Relaxed surfaces of NaTi2O4 (Pnma)

Miller indices refer to the conventional cell with roughly a = 9.3 Å, b = 3.0 Å, c = 10.8 Å. A slab's termination, or an adsorbate's site, needn't be the most stable one. Unless it was free, the lattice is the bulk crystal's, which may come from another functional.

A (001) slab (4 Na, 16 O and 8 Ti atoms, net moment 4 μB), relaxed in r2SCAN:
28
Lattice="2.9433 0 0 0 9.2462 0 0 0 24.8891" pbc="T T F"
O 2.207 0.17 7.537
O 0.736 2.659 8.189
Na 2.207 7.047 8.233
Ti 0.736 0.717 8.54
Ti 2.207 3.861 8.737
O 0.736 5.242 8.703
O 0.736 8.212 9.554
O 2.207 1.066 9.976
O 2.207 3.879 10.569
Ti 0.736 5.29 10.909
Ti 2.207 8.578 10.895
O 2.207 6.629 11.328
Na 0.736 2.245 11.439
O 0.736 9.126 12.127
O 0.736 4.503 12.762
Na 0.736 6.868 13.45
O 2.207 2.006 13.561
Ti 0.736 0.667 13.98
Ti 2.207 3.955 13.995
O 2.207 8.502 14.32
O 2.207 5.689 14.913
O 0.736 3.589 15.335
O 0.736 0.619 16.187
Ti 2.207 8.484 16.152
Ti 0.736 5.34 16.349
Na 2.207 2.423 16.656
O 0.736 7.282 16.701
O 2.207 4.793 17.352

A (100) slab (8 Na, 32 O and 16 Ti atoms, net moment 8 μB), relaxed in r2SCAN:
56
Lattice="2.9433 0 0 0 10.7332 0 0 0 33.1863" pbc="T T F"
Na 2.207 1.72 7.607
O 0.736 3.608 7.924
O 0.736 0.125 8.423
O 2.207 6.065 8.865
Ti 2.207 4.188 8.994
Ti 2.207 9.675 9.095
O 0.736 8.389 9.394
O 2.207 2.325 9.898
Ti 0.736 6.551 10.141
O 0.736 4.61 10.362
Ti 0.736 1.177 10.517
O 2.207 10.478 10.751
O 2.207 6.977 11.523
Na 2.207 3.746 12.016
Na 0.736 9.024 11.956
O 0.736 1.65 12.388
O 0.736 5.128 13.221
Ti 2.207 6.481 13.467
O 2.207 10.002 13.549
Ti 2.207 1.214 13.737
O 0.736 7.727 14.043
O 2.207 3.038 14.5
Ti 0.736 9.546 14.875
Ti 0.736 4.285 15.04
O 0.736 0.758 15.053
O 2.207 5.626 15.301
O 2.207 9.122 16.212
Na 0.736 7.034 16.499
Na 2.207 1.667 16.687
O 0.736 3.755 16.974
O 0.736 0.26 17.885
O 2.207 6.125 18.134
Ti 2.207 9.651 18.146
Ti 2.207 4.18 18.311
O 0.736 8.404 18.686
O 2.207 2.36 19.143
Ti 0.736 6.581 19.45
O 0.736 4.635 19.637
Ti 0.736 1.114 19.719
O 2.207 10.495 19.966
O 2.207 7.016 20.799
Na 2.207 3.658 21.23
Na 0.736 9.113 21.17
O 0.736 1.61 21.664
O 0.736 5.111 22.435
Ti 2.207 6.544 22.669
O 2.207 9.977 22.825
Ti 2.207 1.185 23.046
O 0.736 7.691 23.289
O 2.207 3.022 23.792
Ti 0.736 4.308 24.091
Ti 0.736 9.554 24.193
O 0.736 0.698 24.322
O 2.207 5.492 24.763
O 2.207 8.974 25.262
Na 0.736 7.086 25.579

A (101) slab (8 Na, 32 O and 16 Ti atoms, net moment 8 μB), relaxed in r2SCAN with the first 25 atoms held:
56
Lattice="2.9433 0 0 0 14.1666 0 0 0 29.5873" pbc="T T F"
O 0.736 8.736 12.103
O 2.207 1.91 12.401
Ti 2.207 7.43 12.487
O 2.207 11.184 12.809
O 0.736 13.667 12.841
Na 2.207 4.368 13.158
O 0.736 6.222 13.153
Ti 0.736 1.336 13.636
Ti 2.207 12.83 13.937
O 2.207 7.944 14.42
Na 0.736 9.798 14.415
O 2.207 0.499 14.732
O 0.736 2.982 14.764
Ti 0.736 6.736 15.086
O 0.736 12.257 15.172
O 2.207 5.43 15.47
Ti 2.207 3.53 16.059
O 2.207 10.188 16.242
Na 0.736 0.22 16.565
O 0.736 7.609 16.881
Ti 0.736 11.393 16.964
O 2.207 1.969 17.22
O 0.736 4.066 17.358
Ti 2.207 8.808 17.614
O 2.207 12.593 17.697
O 2.207 1.665 7.375
Na 0.736 3.481 7.533
O 0.736 11.03 8.016
Ti 0.736 0.687 8.182
O 2.207 13.523 8.448
Ti 2.207 11.611 8.954
O 2.207 4.314 9.121
Na 0.736 8.423 9.639
O 0.736 1.573 9.832
Ti 0.736 5.311 10.107
O 2.207 10.07 10.218
O 0.736 12.188 10.366
Ti 2.207 2.796 10.626
O 2.207 6.642 10.564
Na 2.207 13.908 11.025
O 0.736 3.965 11.401
Ti 0.736 10.67 11.502
Na 2.207 5.751 17.935
O 0.736 10.058 18.361
Ti 0.736 2.497 18.548
O 0.736 0.612 19.13
Ti 2.207 13.446 19.4
O 2.207 8.098 19.563
O 2.207 3.175 19.698
O 0.736 5.535 19.75
Na 2.207 10.621 20.046
O 0.736 12.466 20.189
Ti 0.736 7.134 20.537
Ti 2.207 4.548 21.039
O 2.207 6.625 21.652
O 0.736 4.077 21.979

A (201) slab (12 Na, 48 O and 24 Ti atoms, net moment 12 μB), relaxed in r2SCAN with the first 40 atoms held:
84
Lattice="2.9433 0 0 0 23.373 0 0 0 28.991" pbc="T T F"
O 2.207 0.193 11.721
Ti 2.207 7.478 11.657
O 0.736 8.839 11.682
Ti 0.736 10.829 11.69
O 0.736 16.189 11.656
O 2.207 18.841 11.819
O 0.736 6.126 11.93
Na 2.207 14.138 12.199
O 0.736 2.552 12.496
Ti 2.207 17.114 12.715
Ti 0.736 19.775 12.87
O 2.207 10.963 13.089
Na 0.736 22.75 13.386
O 2.207 7.389 13.655
O 0.736 18.047 13.766
Ti 2.207 2.686 13.895
O 2.207 4.676 13.903
Ti 0.736 6.037 13.928
O 0.736 13.322 13.864
O 2.207 20.699 13.929
Na 0.736 9.16 14.206
O 2.207 15.753 14.166
O 2.207 0.849 14.535
Ti 2.207 12.195 14.659
Ti 0.736 14.835 15.172
O 0.736 2.809 15.296
Na 2.207 17.871 15.625
O 0.736 11.278 15.665
Ti 0.736 0.971 15.936
O 0.736 6.331 15.902
Ti 2.207 20.994 15.903
O 0.736 22.355 15.928
O 2.207 13.708 15.967
O 2.207 8.984 16.065
O 0.736 19.641 16.176
Na 2.207 4.281 16.445
O 0.736 16.068 16.742
Ti 2.207 7.256 16.961
Ti 0.736 9.917 17.116
O 2.207 1.105 17.335
O 0.736 2.706 7.609
O 2.207 5.475 7.7
Na 2.207 0.76 8.031
Ti 2.207 3.579 8.427
O 0.736 12.258 8.486
Ti 0.736 6.094 8.805
Na 0.736 9.244 9.28
O 2.207 17.008 9.36
O 0.736 23.094 9.491
O 0.736 4.452 9.646
O 2.207 7.31 9.574
Ti 2.207 12.519 9.563
O 2.207 14.498 9.672
Ti 0.736 15.856 9.769
O 2.207 2.211 9.913
Na 0.736 18.814 9.963
O 2.207 10.656 10.28
Ti 2.207 22.147 10.497
Ti 0.736 1.369 10.915
O 0.736 12.63 11.072
O 0.736 21.081 11.306
Na 2.207 4.313 11.454
Na 0.736 12.951 17.631
O 0.736 3.41 18.042
Ti 0.736 19.505 18.028
O 0.736 8.221 18.055
O 2.207 20.873 18.135
O 2.207 10.875 18.201
Ti 2.207 16.157 18.2
O 2.207 18.223 18.154
Na 0.736 22.69 18.459
O 2.207 5.943 18.554
O 2.207 14.366 18.749
Ti 2.207 2.188 18.99
Ti 0.736 4.763 19.275
O 0.736 16.312 19.469
O 0.736 1.32 19.704
Na 2.207 8.302 19.823
Ti 2.207 11.195 20.053
O 2.207 3.947 20.188
O 0.736 12.514 20.174
Ti 0.736 14.527 20.299
O 0.736 10.016 20.517
O 2.207 14.675 21.357

A (100) slab (16 Na, 64 O and 32 Ti atoms, net moment 16 μB), relaxed in r2SCAN:
112
Lattice="5.8866 0 0 0 10.7332 0 0 0 33.4383" pbc="T T F"
Na 3.625 6.128 7.314
Na 2.22 1.755 7.697
O 0.777 3.72 8.038
O 3.633 3.868 7.987
O 3.634 0.107 8.599
O 0.778 0.127 8.66
O 5.138 6.054 8.926
O 2.202 6.115 9.015
Ti 5.165 4.065 9.062
Ti 2.184 4.196 9.227
Ti 5.127 9.744 9.199
Ti 2.227 9.655 9.282
O 3.703 8.36 9.408
O 0.709 8.408 9.485
O 2.224 2.347 10.001
O 5.127 2.358 10.006
Ti 0.658 6.573 10.229
Ti 3.728 6.539 10.333
Ti 0.711 1.156 10.544
O 0.712 4.638 10.498
O 3.681 4.634 10.521
Ti 3.689 1.179 10.623
O 2.219 10.469 10.917
O 5.135 10.476 10.891
O 2.199 7.017 11.635
O 5.162 7.02 11.666
Na 5.147 3.767 12.141
Na 0.729 9.043 12.097
Na 3.686 9.044 12.12
Na 2.202 3.734 12.175
O 0.736 1.649 12.467
O 3.68 1.652 12.506
O 0.738 5.133 13.348
O 3.672 5.175 13.345
Ti 2.168 6.52 13.566
Ti 5.186 6.492 13.635
O 2.189 10.003 13.705
O 5.167 10.026 13.664
Ti 2.168 1.194 13.823
Ti 5.191 1.254 13.84
O 3.688 7.744 14.161
O 0.73 7.753 14.206
O 2.204 3.037 14.596
O 5.156 3.059 14.614
Ti 0.69 9.572 15.03
Ti 3.715 9.568 15.004
O 3.687 0.774 15.135
Ti 3.647 4.303 15.131
O 0.728 0.777 15.193
Ti 0.771 4.284 15.186
O 5.162 5.624 15.428
O 2.202 5.654 15.419
O 2.204 9.143 16.336
O 5.146 9.133 16.37
Na 0.73 7.035 16.649
Na 3.686 7.047 16.624
Na 2.213 1.668 16.79
Na 5.144 1.681 16.815
O 0.739 3.777 17.102
O 3.684 3.766 17.069
O 0.741 0.287 18.019
O 3.668 0.258 18.01
O 2.215 6.144 18.245
O 5.143 6.14 18.303
Ti 2.172 9.651 18.252
Ti 5.182 9.669 18.307
Ti 2.253 4.205 18.408
Ti 5.115 4.201 18.434
O 0.739 8.404 18.843
O 3.674 8.425 18.824
O 2.213 2.386 19.233
O 5.142 2.378 19.278
Ti 0.775 6.561 19.615
Ti 3.638 6.62 19.598
O 0.755 4.636 19.733
Ti 3.643 1.126 19.804
O 3.663 4.659 19.774
Ti 0.775 1.153 19.873
O 2.205 10.5 20.091
O 5.158 10.542 20.093
O 5.15 7.019 20.932
O 2.207 7.015 20.972
Na 2.214 3.676 21.341
Na 5.144 3.678 21.318
Na 0.741 9.101 21.263
Na 3.683 9.133 21.297
O 0.744 1.65 21.803
O 3.668 1.654 21.773
O 0.725 5.102 22.521
O 3.694 5.109 22.547
Ti 5.141 6.545 22.815
Ti 2.232 6.522 22.895
O 2.232 10.005 22.941
O 5.149 10.001 22.918
Ti 5.102 1.173 23.105
Ti 2.285 1.207 23.209
O 0.719 7.714 23.437
O 3.703 7.724 23.433
O 2.235 3.041 23.953
O 5.127 2.994 24.03
Ti 0.716 4.289 24.156
Ti 3.702 4.377 24.239
Ti 0.76 9.562 24.211
O 0.741 0.748 24.423
Ti 3.665 9.432 24.376
O 3.692 0.688 24.513
O 2.165 5.494 24.778
O 5.196 5.473 24.839
O 2.166 9.087 25.4
O 5.197 9.234 25.451
Na 0.724 7.122 25.741
Na 5.205 0.761 26.125
